Relaxed surfaces of LiNaSn2Cl3Br3 (R3)

Miller indices refer to the conventional cell with roughly a = 7.2 Å, c = 19.0 Å. A slab's termination, or an adsorbate's site, needn't be the most stable one. Unless it was free, the lattice is the bulk crystal's, which may come from another functional.

A (01-12) slab (9 Br, 9 Cl, 3 Li, 3 Na and 6 Sn atoms), relaxed in r2SCAN+rVV10 with the first 10 atoms held:
30
Lattice="7.2927 0 0 0 7.4871 0 0 0 28.3404" pbc="T T F"
Br 5.865 7.292 12.632
Cl 4.87 3.483 12.675
Na 0 4.668 12.85
Li 3.646 1.244 13.067
Br 2.147 6.591 13.664
Cl 1.663 2.743 13.763
Sn 0 0.304 14.974
Sn 3.646 4.036 14.966
Cl 4.406 1.552 15.515
Br 6.573 5.201 15.708
Br 2.317 3.37 7.306
Cl 1.181 6.968 7.408
Na 3.584 0.693 7.631
Li 0.174 4.707 7.998
Br 5.829 2.606 8.273
Cl 5.323 6.237 8.415
Sn 0.002 0.078 9.636
Sn 3.676 3.829 9.632
Cl 0.79 5.076 10.3
Br 2.93 1.253 10.44
Br 2.214 3.806 17.894
Cl 1.132 0.023 18.002
Na 3.62 1.1 18.096
Li 7.204 5.143 18.374
Br 5.756 2.991 18.859
Cl 5.267 6.636 18.975
Sn 3.6 4.155 20.199
Sn 7.258 0.385 20.256
Cl 0.722 5.476 20.782
Br 2.87 1.635 20.968

A (01-12) slab (9 Br, 9 Cl, 3 Li, 3 Na and 6 Sn atoms), relaxed in r2SCAN+rVV10 with the first 14 atoms held:
30
Lattice="7.2927 0 0 0 7.4871 0 0 0 30.495" pbc="T T F"
Sn 0 0.304 12.64
Sn 3.646 4.036 12.632
Cl 4.406 1.552 13.182
Br 6.573 5.201 13.374
Br 2.219 3.741 15.521
Cl 1.224 7.419 15.564
Na 3.646 1.116 15.739
Li 0 5.18 15.956
Br 5.794 3.039 16.552
Cl 5.31 6.679 16.651
Sn 0 0.484 17.855
Sn 3.646 4.24 17.863
Cl 0.759 5.487 18.404
Br 2.926 1.649 18.597
Sn 7.203 0.061 7.635
Cl 0.722 5.249 7.914
Br 2.175 1.253 8.196
Br 5.914 7.404 10.157
Cl 4.683 3.513 10.311
Na 7.215 4.596 10.423
Li 3.355 1.38 10.588
Br 2.131 6.594 11.378
Cl 1.543 2.755 11.591
Cl 4.782 3.984 20.709
Na 7.148 5.093 20.897
Br 5.706 0.306 20.974
Li 3.585 2.074 20.975
Cl 1.337 2.91 21.704
Br 1.861 6.841 22.266
Sn 0.049 1.129 22.932

A (10-14) slab (9 Br, 9 Cl, 3 Li, 3 Na and 6 Sn atoms), relaxed in r2SCAN+rVV10 with the first 10 atoms held:
30
Lattice="7.2927 0 0 0 10.4518 0 0 0 25.3451" pbc="T T F"
Sn 3.646 0.347 11.162
Sn 3.646 5.581 11.151
Br 2.219 3.223 11.564
Cl 4.87 8.489 11.631
Br 5.794 4.228 12.302
Cl 1.663 9.549 12.41
Cl 4.406 0.805 13.665
Br 2.926 6.22 13.767
Li 3.646 8.799 13.882
Na 3.646 3.344 14.194
Sn 7.07 0.572 7.562
Sn 0.152 5.769 7.586
Br 5.698 8.733 7.913
Cl 1.353 3.571 7.989
Br 2.003 9.805 8.341
Cl 5.407 4.638 8.497
Cl 0.743 6.291 10.034
Br 6.566 1.248 10.146
Li 0.027 3.781 10.142
Na 7.278 8.833 10.428
Sn 0.075 0.2 14.975
Sn 7.239 5.415 14.98
Cl 1.215 3.006 15.343
Br 5.892 8.222 15.343
Br 2.242 9.428 16.096
Cl 5.278 4.176 16.167
Li 7.146 3.233 17.278
Cl 0.726 5.663 17.503
Br 6.583 0.74 17.61
Na 0.194 8.302 17.709

A (10-11) slab (9 Br, 9 Cl, 3 Li, 3 Na and 6 Sn atoms), relaxed in r2SCAN+rVV10 with the first 15 atoms held:
30
Lattice="7.2927 0 0 -3.6463 6.5392 0 0 0 31.9795" pbc="T T F"
Br 2.926 5.475 11.819
Sn 0 4.182 12.302
Cl 5.31 2.443 12.611
Li 0 0.985 13.389
Br -1.427 6.311 14.277
Cl 0.759 3.125 14.617
Sn 3.646 1.942 15.288
Br 5.794 0.173 15.458
Na 0 4.905 16.504
Cl 4.87 4.053 17.345
Br 2.926 0.969 17.799
Sn 3.646 6.215 18.282
Cl 1.663 4.476 18.59
Li 3.646 3.019 19.369
Br 5.865 1.805 20.256
Br 2.513 4.204 8.123
Li 0.415 5.373 8.341
Cl 4.719 0.872 9.002
Sn 3.56 6.475 9.363
Br -1.417 4.441 9.517
Na 3.655 2.818 10.513
Cl 1.22 2.024 11.357
Cl 4.372 5.181 20.66
Sn -0.247 4.099 21.385
Br 2.141 2.191 21.604
Na 7.008 0.467 22.559
Cl 0.883 6.255 23.305
Br -1.043 3.13 23.697
Sn 3.133 1.646 24.16
Cl 1.296 0.059 24.643

A (2-1-13) slab (12 Br, 12 Cl, 4 Li, 4 Na and 8 Sn atoms), relaxed in r2SCAN+rVV10 with the first 12 atoms held:
40
Lattice="7.4871 0 0 3.5517 12.1217 0 0 0 28.1165" pbc="T T F"
Sn 3.652 3.317 12.482
Na 4.284 7.52 12.821
Br 6.909 6.325 13.632
Br 8.369 11.179 13.694
Sn 7.408 0.023 14.046
Cl 3.099 5.409 14.023
Li 8.348 4.135 14.196
Br 6.207 2.526 14.303
Cl 2.36 2.046 14.423
Cl 4.719 9.306 14.801
Sn 7.204 8.858 15.624
Na 4.284 0.938 15.963
Br 4.776 12.091 7.399
Sn 3.659 1.022 7.793
Br 2.583 3.433 7.986
Cl 8.601 10.133 8.547
Sn 3.498 9.766 9.331
Na 0.776 1.926 9.656
Br 3.366 0.72 10.499
Br 4.844 5.631 10.497
Cl 10.612 11.885 10.769
Sn 7.326 6.65 10.956
Li 8.301 10.631 11.021
Br 6.151 9.135 11.26
Cl 9.806 8.63 11.413
Cl 1.156 3.736 11.65
Br 8.335 4.65 16.841
Br 10.53 11.94 16.767
Cl 6.669 10.894 17.146
Sn 3.392 5.702 17.213
Li 4.438 9.727 17.16
Cl 5.864 7.642 17.616
Br 9.711 8.22 17.603
Cl 4.955 2.962 17.754
Sn 7.119 2.323 19.04
Na 7.798 6.476 19.09
Br 2.932 5.349 19.92
Li 4.487 3.395 20.154
Cl 6.621 4.463 20.415
Cl 5.461 1.261 20.615

A (11-23) slab (12 Br, 12 Cl, 4 Li, 4 Na and 8 Sn atoms), relaxed in r2SCAN+rVV10 with the first 18 atoms held:
40
Lattice="7.4871 0 0 3.5517 12.1217 0 0 0 29.3912" pbc="T T F"
Br 4.817 6.938 12.555
Br 6.207 11.812 12.617
Na 0.733 1.979 12.808
Cl 6.295 0.085 12.915
Sn 3.652 9.898 13.147
Br 3.357 3.361 13.227
Cl 8.655 8.977 13.315
Cl 7.035 4.241 13.694
Li 4.796 5.176 14.575
Sn 3.856 1.064 14.725
Br 1.265 1.397 15.697
Br 2.656 6.272 15.759
Na 8.22 8.56 15.95
Cl 6.295 6.666 16.057
Sn 7.588 4.358 16.288
Br 3.357 9.942 16.369
Cl 5.103 3.436 16.457
Cl 7.035 10.822 16.836
Cl 2.776 3.45 7.403
Li 8.367 4.236 8.632
Br 6.192 5.306 9.366
Na 4.305 7.603 9.735
Sn 3.509 3.19 9.804
Cl 2.466 5.572 10.001
Br 6.955 8.894 10.018
Cl 1.081 2.394 10.158
Cl 3.094 9.845 10.604
Li 8.333 10.554 11.538
Sn 7.382 6.672 11.56
Li 4.761 11.761 17.689
Sn 3.772 7.738 17.886
Br 6.483 0.667 18.653
Br 8.755 8.016 18.87
Cl 2.676 1.175 19.033
Na 4.684 2.999 19.1
Sn 7.438 10.99 19.402
Cl 5.026 10.083 19.596
Br 7.397 4.173 19.668
Sn 7.51 1.795 20.919
Br 5.031 2.093 21.832

A (02-21) slab (12 Br, 12 Cl, 4 Li, 4 Na and 8 Sn atoms), relaxed in r2SCAN+rVV10 with the first 20 atoms held:
40
Lattice="7.2927 0 0 -3.6463 12.5597 0 0 0 29.1683" pbc="T T F"
Na 3.646 1.932 11.812
Br 5.794 4.019 11.753
Cl 1.224 0.782 12.146
Sn 3.646 5.656 12.445
Cl 0.759 7.015 12.419
Cl 5.31 0.561 13.442
Li 3.646 11.469 13.433
Br -1.427 9.979 13.636
Sn 0 2.237 13.999
Br 2.926 3.605 14.19
Na 0 7.683 14.925
Br 2.147 9.77 14.866
Cl 4.87 6.532 15.259
Cl 0.759 0.206 15.532
Sn 0 11.406 15.558
Li 3.646 4.659 16.547
Cl 1.663 6.312 16.556
Br 5.865 3.17 16.749
Sn 3.646 7.988 17.112
Br -0.72 9.356 17.303
Br 1.939 10.863 7.622
Na 3.578 8.753 8.722
Br -1.764 11.197 8.786
Cl 1.192 7.433 9.039
Sn 3.208 12.28 9.46
Cl -2.002 7.251 10.189
Br 2.331 4.216 10.494
Li 0.181 5.674 10.494
Sn -0.029 8.943 10.741
Br 2.869 10.22 11.235
Br 2.157 2.924 17.995
Na 0.004 0.85 18.111
Cl 1.07 12.491 18.281
Cl 4.402 6.093 18.64
Sn -0.016 4.471 18.701
Li -0.112 10.639 19.434
Cl -2.045 11.968 19.725
Sn 3.59 0.95 20.423
Br 6.551 2.547 20.443
Cl 0.849 11.396 21.456
